Relaxed structures: Pmn21 Cu2ZnSiS4(010) on I-42m Cu2HgSiTe4(103)

3 cells of Cu2ZnSiS4(010) on 2 of Cu2HgSiTe4(103), with [001] along [010]; the film is strained by +0.4% and −0.1% in the plane and +0.0% along its normal. The learned potential PET-MAD placed the film on the substrate, for up to three pairs of terminations. DFT then relaxed up to 6 Å on each side of the interface, with the rest of the substrate held and the rest of the film rigid, and the same atoms of each slab alone.

The interface (64 Cu, 14 Hg, 72 S, 32 Si, 56 Te and 18 Zn atoms), relaxed in r2SCAN+rVV10:
256
Lattice="6.1213 0 0 0 21.8246 0 0 0 56" pbc="T T F"
Te 1.306 1.284 7.093
Te 4.367 12.196 7.093
Te 4.587 8.102 7.908
Te 1.526 19.014 7.908
Si 3.5 10.261 8.23
Si 0.439 21.173 8.23
Te 4.919 4.153 8.73
Te 1.859 15.065 8.73
Hg 3.11 2.075 9.134
Cu 3.493 6.19 9.121
Hg 0.05 12.987 9.134
Cu 0.432 17.103 9.121
Te 1.556 10.506 9.736
Te 4.617 21.419 9.736
Cu 5.99 8.555 10.022
Cu 2.929 19.467 10.022
Te 1.352 6.487 10.37
Te 4.412 17.4 10.37
Si 0.013 4.392 10.918
Si 3.074 15.304 10.918
Te 1.434 2.368 11.472
Te 4.495 13.28 11.472
Cu 6.108 0.267 11.721
Cu 3.048 11.179 11.721
Te 4.694 9.257 12.13
Te 1.633 20.169 12.13
Hg 3.061 6.984 12.567
Hg 0 17.896 12.567
Te 4.719 4.725 13.015
Te 1.659 15.637 13.015
Cu 3.061 2.815 13.394
Cu 0 13.727 13.394
Te 4.463 0.69 13.635
Te 1.402 11.602 13.635
Si 0 9.559 14.221
Si 3.061 20.471 14.221
Te 1.402 7.516 14.808
Te 4.463 18.428 14.808
Cu 0 5.391 15.048
Cu 3.061 16.303 15.048
Te 1.659 3.481 15.427
Te 4.719 14.393 15.427
Hg 0 1.222 15.875
Hg 3.061 12.134 15.875
Te 4.719 9.876 16.323
Te 1.659 20.788 16.323
Cu 3.061 7.966 16.702
Cu 0 18.878 16.702
Te 4.463 5.84 16.942
Te 1.402 16.753 16.942
Si 3.061 3.797 17.529
Si 0 14.71 17.529
Te 4.463 1.754 18.116
Te 1.402 12.666 18.116
Cu 0 10.541 18.356
Cu 3.061 21.453 18.356
Te 1.659 8.631 18.735
Te 4.719 19.544 18.735
Hg 0 6.373 19.183
Hg 3.061 17.285 19.183
Te 1.659 4.114 19.631
Te 4.719 15.026 19.631
Cu 0 2.204 20.01
Cu 3.061 13.116 20.01
Te 1.402 0.079 20.25
Te 4.463 10.991 20.25
Si 3.061 8.948 20.837
Si 0 19.86 20.837
Te 4.463 6.905 21.423
Te 1.402 17.817 21.423
Cu 3.061 4.779 21.664
Cu 0 15.692 21.664
Te 4.719 2.87 22.042
Te 1.659 13.782 22.042
Hg 3.061 0.611 22.491
Hg 0 11.523 22.491
Te 1.659 9.264 22.939
Te 4.719 20.177 22.939
Cu 0 7.355 23.317
Cu 3.061 18.267 23.317
Te 1.402 5.229 23.558
Te 4.463 16.142 23.558
Si 0 3.186 24.145
Si 3.061 14.099 24.145
Te 1.433 1.152 24.679
Te 4.461 12.08 24.796
Cu 0.101 20.815 24.887
Cu 2.966 9.989 25.055
Te 4.625 8.022 25.309
Te 1.725 18.893 25.355
Hg 0.019 16.641 25.809
Hg 2.992 5.772 25.853
Te 4.674 3.474 26.197
Te 1.655 14.388 26.297
Cu 3 1.577 26.626
Te 4.561 21.348 26.723
Te 1.148 10.379 26.89
Cu 5.897 12.63 26.905
Si 3.269 19.25 27.353
Si 5.939 8.225 27.471
Cu 0.484 3.791 27.736
Cu 3.537 14.929 27.874
Te 1.24 6.195 28.061
Te 4.621 17.203 28.16
Hg 0.55 0.276 28.351
Hg 3.027 11.178 28.722
Te 2.157 2.382 28.861
Te 4.742 13.21 29.198
Te 2.056 19.878 29.393
Te 4.515 8.691 29.529
Cu 0.246 18.146 29.684
Cu 2.437 7.351 29.966
S 0.913 14.547 31.642
S 0.992 10.757 31.669
Cu 4.808 14.308 31.715
S 0.77 0.072 31.841
S 1.031 7.324 31.762
Cu 4.832 7.306 31.762
S 0.81 3.551 31.854
S 0.752 17.977 31.909
Cu 4.968 10.827 32.209
Cu 4.721 18.018 32.315
Cu 4.81 3.593 32.387
Cu 4.774 21.769 32.362
S 3.689 16.12 32.662
S 3.629 1.781 32.757
Si 1.639 9.092 32.839
Si 1.529 16.184 32.819
Si 1.462 1.809 32.877
S 3.786 9.049 32.879
Zn 1.56 12.674 32.878
Zn 1.606 5.405 32.998
S 3.954 5.54 32.974
S 3.924 12.649 33.01
S 3.818 19.902 33.042
Zn 1.467 19.982 32.977
Zn 4.644 16.276 34.809
S 0.837 1.774 34.927
Zn 4.619 1.768 34.891
S 0.897 9.064 34.852
S 0.866 16.241 34.857
Si 4.663 5.448 35.011
Zn 4.694 9.07 34.988
S 0.676 12.666 35.039
Si 4.655 12.681 35.017
S 0.68 5.447 35.118
S 0.616 19.915 35.127
Si 4.593 19.921 35.059
Cu 1.645 3.593 36.029
S 3.908 3.708 36.045
Cu 1.665 7.281 36.041
Cu 1.654 10.865 36.038
Cu 1.659 14.464 36.042
Cu 1.621 18.061 36.013
Cu 1.613 21.763 36.019
S 3.92 7.148 36.089
S 3.912 10.974 36.096
S 3.921 14.41 36.06
S 3.888 18.164 36.061
S 3.875 21.671 36.076
S 0.843 0.035 38.181
S 0.843 3.492 38.182
Cu 4.701 3.601 38.224
Cu 4.698 7.199 38.224
S 0.843 7.309 38.181
S 0.843 10.767 38.182
Cu 4.701 10.876 38.224
Cu 4.698 14.474 38.224
S 0.843 14.584 38.181
S 0.843 18.042 38.182
Cu 4.701 18.151 38.224
Cu 4.698 21.749 38.224
Si 1.575 1.763 39.227
S 3.717 1.763 39.162
Si 1.575 9.038 39.227
S 3.717 9.038 39.162
Si 1.575 16.313 39.227
S 3.717 16.313 39.162
Zn 1.585 5.401 39.349
Zn 1.585 12.676 39.349
Zn 1.585 19.951 39.349
S 3.922 5.4 39.395
S 3.922 12.675 39.395
S 3.922 19.949 39.395
S 0.861 1.762 41.24
S 0.861 9.037 41.24
S 0.861 16.312 41.24
Zn 4.645 1.762 41.287
Zn 4.645 9.037 41.287
Zn 4.645 16.312 41.287
Si 4.635 5.4 41.408
Si 4.635 12.675 41.408
Si 4.635 19.95 41.408
S 0.656 5.4 41.472
S 0.656 12.675 41.472
S 0.656 19.95 41.472
Cu 1.638 3.563 42.412
Cu 1.639 7.237 42.411
Cu 1.638 10.838 42.412
Cu 1.639 14.512 42.411
Cu 1.638 18.113 42.412
Cu 1.639 21.787 42.411
S 3.904 3.672 42.453
S 3.903 7.128 42.454
S 3.904 10.947 42.453
S 3.903 14.403 42.454
S 3.904 18.222 42.453
S 3.903 21.678 42.454
S 0.835 0.024 44.551
S 0.835 3.506 44.553
Cu 4.69 3.616 44.613
Cu 4.689 7.19 44.611
S 0.835 7.299 44.551
S 0.835 10.781 44.553
Cu 4.69 10.891 44.613
Cu 4.689 14.465 44.611
S 0.835 14.574 44.551
S 0.835 18.056 44.553
Cu 4.69 18.166 44.613
Cu 4.689 21.739 44.611
S 3.712 1.764 45.526
S 3.712 9.039 45.526
S 3.712 16.314 45.526
Si 1.571 1.765 45.57
Si 1.571 9.039 45.57
Si 1.571 16.314 45.57
Zn 1.577 5.402 45.753
S 3.92 5.404 45.793
Zn 1.577 12.677 45.753
S 3.92 12.679 45.793
Zn 1.577 19.952 45.753
S 3.92 19.953 45.793
S 0.813 1.762 47.57
S 0.813 9.037 47.57
S 0.813 16.312 47.57
Zn 4.551 1.768 47.702
Zn 4.551 9.043 47.702
Zn 4.551 16.318 47.702
Si 4.604 5.403 47.842
Si 4.604 12.678 47.842
Si 4.604 19.953 47.842
S 0.645 5.4 47.91
S 0.645 12.675 47.91
S 0.645 19.95 47.91
Cu 1.884 3.584 48.235
Cu 1.883 7.213 48.238
Cu 1.884 10.859 48.235
Cu 1.883 14.488 48.238
Cu 1.884 18.134 48.235
Cu 1.883 21.763 48.238
S 3.959 3.68 48.924
S 3.961 7.128 48.922
S 3.959 10.955 48.924
S 3.961 14.403 48.922
S 3.959 18.23 48.924
S 3.961 21.677 48.922

The strained slab of Pmn21 Cu2ZnSiS4(010) alone (36 Cu, 72 S, 18 Si and 18 Zn atoms), relaxed in r2SCAN+rVV10:
144
Lattice="6.1213 0 0 0 21.8246 0 0 0 30.24" pbc="T T F"
S 0.895 0.032 6.518
S 0.895 3.495 6.519
S 0.896 7.307 6.519
S 0.895 10.771 6.519
S 0.895 14.582 6.518
S 0.895 18.045 6.519
Cu 4.923 3.573 7.17
Cu 4.924 7.228 7.17
Cu 4.923 10.848 7.17
Cu 4.924 14.503 7.17
Cu 4.923 18.123 7.17
Cu 4.923 21.778 7.17
S 3.702 1.763 7.532
S 3.702 9.038 7.532
S 3.702 16.313 7.532
Si 1.532 1.764 7.596
Si 1.532 9.039 7.596
Si 1.532 16.314 7.596
Zn 1.501 5.402 7.735
Zn 1.501 12.677 7.735
Zn 1.501 19.951 7.735
S 3.877 5.401 7.856
S 3.876 12.676 7.856
S 3.876 19.95 7.856
S 0.868 1.763 9.644
S 0.868 9.038 9.644
S 0.868 16.312 9.644
Zn 4.65 1.763 9.682
Zn 4.65 9.039 9.682
Zn 4.649 16.313 9.682
S 0.653 5.4 9.903
Si 4.631 5.401 9.865
S 0.652 12.675 9.903
Si 4.631 12.676 9.865
S 0.652 19.949 9.903
Si 4.631 19.95 9.865
Cu 1.634 3.556 10.827
Cu 1.634 7.244 10.826
Cu 1.634 10.831 10.827
Cu 1.634 14.518 10.826
Cu 1.634 18.106 10.827
Cu 1.634 21.793 10.826
S 3.897 3.658 10.883
S 3.898 7.144 10.882
S 3.897 10.933 10.883
S 3.897 14.418 10.882
S 3.897 18.208 10.883
S 3.897 21.693 10.882
S 0.842 0.032 12.983
S 0.842 3.489 12.984
Cu 4.7 3.599 13.025
Cu 4.697 7.196 13.026
S 0.842 7.307 12.983
S 0.842 10.764 12.984
Cu 4.7 10.873 13.025
Cu 4.697 14.471 13.026
S 0.842 14.582 12.983
S 0.842 18.039 12.984
Cu 4.7 18.148 13.025
Cu 4.697 21.746 13.026
Si 1.574 1.76 14.029
S 3.716 1.76 13.964
Si 1.574 9.035 14.029
S 3.716 9.035 13.964
Si 1.574 16.31 14.029
S 3.716 16.31 13.964
Zn 1.584 5.398 14.151
S 3.921 5.397 14.197
Zn 1.584 12.673 14.151
S 3.921 12.672 14.197
Zn 1.584 19.948 14.151
S 3.921 19.947 14.197
S 0.86 1.76 16.042
S 0.86 9.035 16.042
S 0.86 16.309 16.042
Zn 4.644 1.76 16.089
Zn 4.644 9.034 16.089
Zn 4.644 16.309 16.089
Si 4.634 5.397 16.21
Si 4.634 12.672 16.21
Si 4.634 19.947 16.21
S 0.655 5.398 16.274
S 0.655 12.672 16.274
S 0.655 19.947 16.274
Cu 1.637 3.56 17.213
Cu 1.639 7.235 17.212
Cu 1.637 10.835 17.213
Cu 1.639 14.509 17.212
Cu 1.637 18.11 17.213
Cu 1.639 21.784 17.212
S 3.903 3.669 17.255
S 3.902 7.125 17.256
S 3.903 10.944 17.255
S 3.902 14.4 17.256
S 3.903 18.219 17.255
S 3.902 21.675 17.256
S 0.834 0.022 19.353
S 0.834 3.504 19.355
Cu 4.689 3.614 19.415
Cu 4.688 7.187 19.413
S 0.834 7.296 19.353
S 0.834 10.779 19.355
Cu 4.689 10.888 19.415
Cu 4.688 14.462 19.413
S 0.834 14.571 19.353
S 0.834 18.053 19.355
Cu 4.689 18.163 19.415
Cu 4.688 21.737 19.413
S 3.711 1.761 20.327
S 3.711 9.036 20.327
S 3.711 16.311 20.327
Si 1.57 1.762 20.372
Si 1.57 9.037 20.372
Si 1.57 16.312 20.372
Zn 1.576 5.399 20.554
S 3.919 5.401 20.595
Zn 1.576 12.674 20.554
S 3.919 12.676 20.595
Zn 1.576 19.949 20.554
S 3.919 19.951 20.595
S 0.812 1.76 22.372
S 0.812 9.035 22.372
S 0.812 16.309 22.372
Zn 4.55 1.766 22.504
Zn 4.55 9.041 22.504
Zn 4.55 16.315 22.504
Si 4.603 5.4 22.644
Si 4.603 12.675 22.644
Si 4.603 19.95 22.644
S 0.644 5.397 22.712
S 0.644 12.672 22.712
S 0.644 19.947 22.712
Cu 1.883 3.581 23.037
Cu 1.883 7.211 23.039
Cu 1.883 10.856 23.037
Cu 1.883 14.486 23.039
Cu 1.883 18.131 23.037
Cu 1.883 21.76 23.039
S 3.958 3.677 23.726
S 3.96 7.125 23.724
S 3.958 10.952 23.726
S 3.96 14.4 23.724
S 3.958 18.227 23.726
S 3.96 21.675 23.724

The interface (64 Cu, 14 Hg, 72 S, 32 Si, 56 Te and 18 Zn atoms), relaxed in r2SCAN+rVV10:
256
Lattice="6.1213 0 0 0 21.8246 0 0 0 56" pbc="T T F"
Te 1.863 9.787 7.279
Te 4.923 20.699 7.279
Te 2.043 5.284 7.753
Te 5.103 16.196 7.753
Cu 3.159 0.348 8.051
Cu 0.099 11.261 8.051
Hg 0.484 7.435 8.368
Hg 3.544 18.347 8.368
Te 1.195 1.51 8.874
Te 4.256 12.423 8.874
Cu 0.477 4.053 9.176
Cu 3.538 14.965 9.176
Si 3.102 10.211 9.421
Si 0.041 21.123 9.421
Te 4.428 8.099 10.011
Te 1.367 19.012 10.011
Cu 2.829 5.99 10.085
Cu 5.889 16.902 10.085
Te 4.631 4.17 10.697
Te 1.57 15.082 10.697
Hg 3.065 1.802 11.03
Hg 0.004 12.715 11.03
Te 1.664 10.469 11.525
Te 4.724 21.381 11.525
Cu 6.104 8.563 11.895
Cu 3.043 19.475 11.895
Te 1.398 6.445 12.171
Te 4.458 17.357 12.171
Si 0 4.408 12.738
Si 3.061 15.321 12.738
Te 1.402 2.365 13.325
Te 4.463 13.277 13.325
Cu 0 0.24 13.565
Cu 3.061 11.152 13.565
Te 4.719 9.243 13.944
Te 1.659 20.155 13.944
Hg 3.061 6.984 14.392
Hg 0 17.896 14.392
Te 4.719 4.725 14.84
Te 1.659 15.637 14.84
Cu 3.061 2.815 15.219
Cu 0 13.727 15.219
Te 4.463 0.69 15.459
Te 1.402 11.602 15.459
Si 0 9.559 16.046
Si 3.061 20.471 16.046
Te 1.402 7.516 16.633
Te 4.463 18.428 16.633
Cu 0 5.391 16.873
Cu 3.061 16.303 16.873
Te 1.659 3.481 17.252
Te 4.719 14.393 17.252
Hg 0 1.222 17.7
Hg 3.061 12.134 17.7
Te 4.719 9.876 18.148
Te 1.659 20.788 18.148
Cu 3.061 7.966 18.527
Cu 0 18.878 18.527
Te 4.463 5.84 18.767
Te 1.402 16.753 18.767
Si 3.061 3.797 19.354
Si 0 14.71 19.354
Te 4.463 1.754 19.941
Te 1.402 12.666 19.941
Cu 0 10.541 20.181
Cu 3.061 21.453 20.181
Te 1.659 8.631 20.559
Te 4.719 19.544 20.559
Hg 0 6.373 21.008
Hg 3.061 17.285 21.008
Te 1.659 4.114 21.456
Te 4.719 15.026 21.456
Cu 0 2.204 21.835
Cu 3.061 13.116 21.835
Te 1.402 0.079 22.075
Te 4.463 10.991 22.075
Si 3.061 8.948 22.662
Si 0 19.86 22.662
Te 4.463 6.905 23.248
Te 1.402 17.817 23.248
Cu 3.061 4.779 23.488
Cu 0 15.692 23.488
Te 4.719 2.87 23.867
Te 1.659 13.782 23.867
Hg 3.036 0.646 24.336
Hg 0.002 11.535 24.327
Te 4.657 20.181 24.731
Te 1.675 9.275 24.776
Cu 0.016 7.361 25.145
Cu 3.018 18.259 25.151
Te 1.432 5.24 25.381
Te 4.448 16.156 25.36
Si 0.037 3.177 25.962
Si 3.016 14.156 25.988
Te 4.398 12.065 26.514
Te 1.387 1.098 26.565
Cu 5.99 20.864 26.776
Cu 3.033 9.922 26.851
Te 1.54 18.988 27.102
Te 4.842 8.148 27.221
Hg 3.448 5.671 27.359
Hg 0.003 16.751 27.707
Cu 3.497 1.4 27.88
Cu 0.33 12.34 27.858
Te 4.928 3.454 28.132
Te 1.652 14.455 28.094
Te 4.518 21.147 28.817
Te 1.651 10.507 28.901
Si 0.352 8.383 29.202
Te 3.871 16.971 29.27
Si 2.886 19.279 29.29
Te 1.8 6.417 29.592
Cu 1.99 19.185 31.412
S 5.732 8.353 31.484
S 5.643 11.866 31.483
S 5.775 1.082 31.593
S 5.697 4.479 31.564
Cu 1.903 8.089 31.65
S 5.856 19.034 31.589
S 5.873 15.583 31.663
Cu 1.702 11.8 31.921
Cu 1.744 4.693 31.957
Cu 1.772 0.973 32.175
Cu 1.886 15.608 32.19
S 2.899 2.837 32.523
S 2.86 9.976 32.51
Si 5.008 10.158 32.543
Si 5.066 2.772 32.668
Si 5.177 17.338 32.677
S 3.007 17.441 32.664
Zn 5.133 20.955 32.711
Zn 5.102 6.315 32.779
S 2.719 13.633 32.802
Zn 5.077 13.726 32.795
S 2.763 20.919 32.808
S 2.772 6.437 32.959
S 5.743 10.03 34.557
Zn 1.963 2.774 34.671
S 5.745 2.802 34.705
Zn 1.968 10.037 34.666
S 5.813 17.326 34.726
Si 1.997 13.666 34.835
Zn 2.025 17.344 34.757
Si 2.016 20.957 34.822
Si 2.012 6.422 34.932
S 5.984 6.457 34.912
S 5.978 13.648 34.928
S 5.994 20.968 34.885
Cu 4.999 0.965 35.835
Cu 4.991 4.622 35.846
Cu 4.984 8.291 35.847
Cu 4.992 11.791 35.833
Cu 5.011 15.505 35.834
Cu 5.016 19.145 35.839
S 2.731 0.88 35.866
S 2.725 4.662 35.913
S 2.723 8.186 35.917
S 2.721 11.921 35.866
S 2.748 15.385 35.882
S 2.756 19.255 35.91
Cu 1.936 0.936 38.039
S 5.791 1.046 37.996
S 5.791 4.504 37.998
Cu 1.933 4.613 38.039
Cu 1.936 8.211 38.039
S 5.791 8.321 37.996
S 5.791 11.779 37.998
Cu 1.933 11.888 38.039
Cu 1.936 15.486 38.039
S 5.791 15.596 37.996
S 5.791 19.053 37.998
Cu 1.933 19.163 38.039
S 2.917 2.775 38.977
Si 5.059 2.775 39.042
S 2.917 10.05 38.977
Si 5.059 10.05 39.042
S 2.917 17.325 38.977
Si 5.059 17.325 39.042
S 2.713 6.412 39.211
Zn 5.049 6.413 39.164
S 2.713 13.687 39.211
Zn 5.049 13.688 39.164
S 2.713 20.961 39.211
Zn 5.049 20.962 39.164
Zn 1.989 2.774 41.102
S 5.773 2.774 41.055
Zn 1.989 10.049 41.102
S 5.773 10.049 41.055
Zn 1.989 17.324 41.102
S 5.773 17.324 41.055
Si 1.999 6.412 41.223
Si 1.999 13.687 41.223
Si 1.999 20.962 41.223
S 5.979 6.412 41.287
S 5.979 13.687 41.287
S 5.979 20.962 41.287
Cu 4.995 0.974 42.226
Cu 4.996 4.575 42.227
Cu 4.995 8.249 42.226
Cu 4.996 11.85 42.227
Cu 4.995 15.524 42.226
Cu 4.996 19.125 42.227
S 2.731 0.865 42.269
S 2.731 4.684 42.269
S 2.731 8.14 42.269
S 2.731 11.959 42.269
S 2.731 15.415 42.269
S 2.731 19.233 42.269
Cu 1.945 0.927 44.427
S 5.799 1.036 44.366
S 5.799 4.518 44.368
Cu 1.945 4.628 44.428
Cu 1.945 8.202 44.427
S 5.799 8.311 44.366
S 5.799 11.793 44.368
Cu 1.945 11.903 44.428
Cu 1.945 15.476 44.427
S 5.799 15.586 44.366
S 5.799 19.068 44.368
Cu 1.945 19.178 44.428
S 2.922 2.776 45.341
S 2.922 10.051 45.341
S 2.922 17.326 45.341
Si 5.063 2.776 45.386
Si 5.063 10.051 45.386
Si 5.063 17.326 45.386
S 2.714 6.416 45.608
Zn 5.057 6.414 45.568
S 2.714 13.69 45.608
Zn 5.057 13.689 45.568
S 2.714 20.965 45.608
Zn 5.057 20.963 45.568
S 5.821 2.774 47.385
S 5.821 10.049 47.385
S 5.821 17.324 47.385
Zn 2.084 2.78 47.517
Zn 2.084 10.055 47.517
Zn 2.084 17.33 47.517
Si 2.03 6.415 47.657
S 5.989 6.412 47.725
Si 2.03 13.69 47.657
S 5.989 13.687 47.725
Si 2.03 20.965 47.657
S 5.989 20.962 47.725
Cu 4.751 0.95 48.053
Cu 4.751 4.596 48.05
Cu 4.751 8.225 48.053
Cu 4.751 11.871 48.05
Cu 4.751 15.5 48.053
Cu 4.751 19.146 48.05
S 2.673 0.865 48.737
S 2.675 4.692 48.739
S 2.673 8.14 48.737
S 2.675 11.967 48.739
S 2.673 15.414 48.737
S 2.675 19.242 48.739
